Relaxed crystal structures

K2GaAlTe4 (I-42m), relaxed in r2SCAN+rVV10:
{"group": "I-42m", "cell": {"a": 8.555, "c": 6.944}, "sites": [["Ga", "2a", 0, 0, 0], ["Al", "2b", 0, 0, 0.5], ["K", "4c", 0, 0.5, 0], ["Te", "8i", 0.1657, 0.1657, 0.2507]]}

NaGaAlAsTe2 (Pmm2), relaxed in r2SCAN+rVV10:
{"group": "Pmm2", "cell": {"a": 4.069, "b": 4.066, "c": 9.947}, "sites": [["As", "1a", 0, 0, 0], ["Ga", "1c", 0.5, 0, 0.1398], ["Al", "1b", 0, 0.5, 0.8603], ["Te", "1d", 0.5, 0.5, 0.3074], ["Te", "1d", 0.5, 0.5, 0.6946], ["Na", "1a", 0, 0, 0.4958]]}

BeGaAsTe (I212121), relaxed in r2SCAN+rVV10:
{"group": "I2_12_12_1", "cell": {"a": 5.618, "b": 5.629, "c": 11.375}, "sites": [["Ga", "4c", 0, 0.25, 0.3557], ["Be", "4c", 0, 0.25, 0.8626], ["As", "4a", 0.2816, 0, 0.25], ["Te", "4b", 0.25, 0.477, 0]]}

BeGaAsTe (P2221), relaxed in r2SCAN+rVV10:
{"group": "P222_1", "cell": {"a": 11.321, "b": 11.266, "c": 5.646}, "sites": [["Ga", "2a", 0.1271, 0, 0], ["Ga", "2a", 0.6475, 0, 0], ["Ga", "4e", 0.1145, 0.2499, 0.5218], ["As", "2c", 0, 0.124, 0.25], ["As", "2c", 0, 0.609, 0.25], ["As", "4e", 0.2508, 0.1331, 0.7655], ["Be", "2b", 0.6244, 0.5, 0], ["Be", "2b", 0.111, 0.5, 0], ["Be", "4e", 0.6308, 0.751, 0.4846], ["Te", "2d", 0.5, 0.6255, 0.25], ["Te", "2d", 0.5, 0.1345, 0.25], ["Te", "4e", 0.7489, 0.6207, 0.7385]]}

Be4Ga3Ge2As3Te4 (P2221), relaxed in r2SCAN+rVV10:
{"group": "P222_1", "cell": {"a": 11.309, "b": 11.269, "c": 5.662}, "sites": [["Ge", "2a", 0.123, 0, 0], ["Ga", "2a", 0.6478, 0, 0], ["Ga", "4e", 0.1121, 0.2489, 0.5242], ["Ge", "2c", 0, 0.1271, 0.25], ["As", "2c", 0, 0.6075, 0.25], ["As", "4e", 0.2516, 0.1333, 0.7701], ["Be", "2b", 0.6241, 0.5, 0], ["Be", "2b", 0.1103, 0.5, 0], ["Be", "4e", 0.6305, 0.7504, 0.4896], ["Te", "2d", 0.5, 0.6264, 0.25], ["Te", "2d", 0.5, 0.1346, 0.25], ["Te", "4e", 0.749, 0.6208, 0.7414]]}

BeGaAsTe (I212121), relaxed in r2SCAN:
{"group": "I2_12_12_1", "cell": {"a": 5.638, "b": 5.648, "c": 11.414}, "sites": [["Ga", "4c", 0, 0.25, 0.3555], ["Be", "4c", 0, 0.25, 0.8626], ["As", "4a", 0.2814, 0, 0.25], ["Te", "4b", 0.25, 0.4774, 0]]}

Be4Ga4SbAs3Te4 (P2221), relaxed in r2SCAN+rVV10:
{"group": "P222_1", "cell": {"a": 11.431, "b": 11.373, "c": 5.716}, "sites": [["Ga", "2a", 0.1412, 0, 0], ["Ga", "2a", 0.6445, 0, 0], ["Ga", "4e", 0.1207, 0.2565, 0.5382], ["Sb", "2c", 0, 0.1271, 0.25], ["As", "2c", 0, 0.6047, 0.25], ["As", "4e", 0.2583, 0.1351, 0.7658], ["Be", "2b", 0.6235, 0.5, 0], ["Be", "2b", 0.1099, 0.5, 0], ["Be", "4e", 0.6277, 0.7494, 0.4869], ["Te", "2d", 0.5, 0.6242, 0.25], ["Te", "2d", 0.5, 0.1349, 0.25], ["Te", "4e", 0.7474, 0.6193, 0.7397]]}

Be3ZnGa4As4Te4 (P2221), relaxed in r2SCAN:
{"group": "P222_1", "cell": {"a": 11.466, "b": 11.442, "c": 5.715}, "sites": [["Ga", "2a", 0.1269, 0, 0], ["Ga", "2a", 0.6458, 0, 0], ["Ga", "4e", 0.1182, 0.2423, 0.5199], ["As", "2c", 0, 0.1214, 0.25], ["As", "2c", 0, 0.6263, 0.25], ["As", "4e", 0.2527, 0.1301, 0.7676], ["Be", "2b", 0.62, 0.5, 0], ["Zn", "2b", 0.1119, 0.5, 0], ["Be", "4e", 0.6293, 0.7527, 0.485], ["Te", "2d", 0.5, 0.626, 0.25], ["Te", "2d", 0.5, 0.133, 0.25], ["Te", "4e", 0.7412, 0.6268, 0.7527]]}

BeZnGa2As2Te2 (P2), relaxed in r2SCAN:
{"group": "P2", "cell": {"a": 5.782, "b": 11.585, "c": 11.523, "beta": 89.65}, "sites": [["Ga", "1a", 0, 0.127, 0], ["Ga", "1c", 0.5, 0.88, 0], ["Ga", "1a", 0, 0.6558, 0], ["Ga", "1c", 0.5, 0.36, 0], ["Ga", "2e", 0.5158, 0.1178, 0.2462], ["Ga", "2e", 0.0238, 0.8901, 0.7546], ["As", "2e", 0.2457, 0.0045, 0.1236], ["As", "2e", 0.2628, 0.9994, 0.6188], ["As", "2e", 0.7533, 0.2477, 0.1243], ["As", "2e", 0.2627, 0.757, 0.8699], ["Zn", "1b", 0, 0.6351, 0.5], ["Be", "1d", 0.5, 0.3848, 0.5], ["Zn", "1b", 0, 0.1105, 0.5], ["Be", "1d", 0.5, 0.8956, 0.5], ["Be", "2e", 0.4842, 0.6422, 0.7555], ["Zn", "2e", 0.9806, 0.3727, 0.2449], ["Te", "2e", 0.2725, 0.5096, 0.6277], ["Te", "2e", 0.2592, 0.5136, 0.1281], ["Te", "2e", 0.7294, 0.7639, 0.6285], ["Te", "2e", 0.2604, 0.2582, 0.3798]]}

BeZnGa2As2Te2 (P2221), relaxed in r2SCAN:
{"group": "P222_1", "cell": {"a": 11.602, "b": 11.546, "c": 5.776}, "sites": [["Ga", "2a", 0.1208, 0, 0], ["Ga", "2a", 0.6503, 0, 0], ["Ga", "4e", 0.1115, 0.2504, 0.5199], ["As", "2c", 0, 0.1269, 0.25], ["As", "2c", 0, 0.6117, 0.25], ["As", "4e", 0.24, 0.1266, 0.752], ["Be", "2b", 0.6276, 0.5, 0], ["Be", "2b", 0.1067, 0.5, 0], ["Zn", "4e", 0.6366, 0.7514, 0.4804], ["Te", "2d", 0.5, 0.6141, 0.25], ["Te", "2d", 0.5, 0.1243, 0.25], ["Te", "4e", 0.7568, 0.6153, 0.7514]]}

Be3ZnGa4As4Te4 (P2221), relaxed in r2SCAN+rVV10:
{"group": "P222_1", "cell": {"a": 11.426, "b": 11.402, "c": 5.695}, "sites": [["Ga", "2a", 0.1269, 0, 0], ["Ga", "2a", 0.6461, 0, 0], ["Ga", "4e", 0.1182, 0.2423, 0.5199], ["As", "2c", 0, 0.1214, 0.25], ["As", "2c", 0, 0.6262, 0.25], ["As", "4e", 0.2526, 0.1301, 0.7678], ["Be", "2b", 0.6201, 0.5, 0], ["Zn", "2b", 0.1119, 0.5, 0], ["Be", "4e", 0.6293, 0.7528, 0.485], ["Te", "2d", 0.5, 0.626, 0.25], ["Te", "2d", 0.5, 0.1329, 0.25], ["Te", "4e", 0.7413, 0.6268, 0.7526]]}
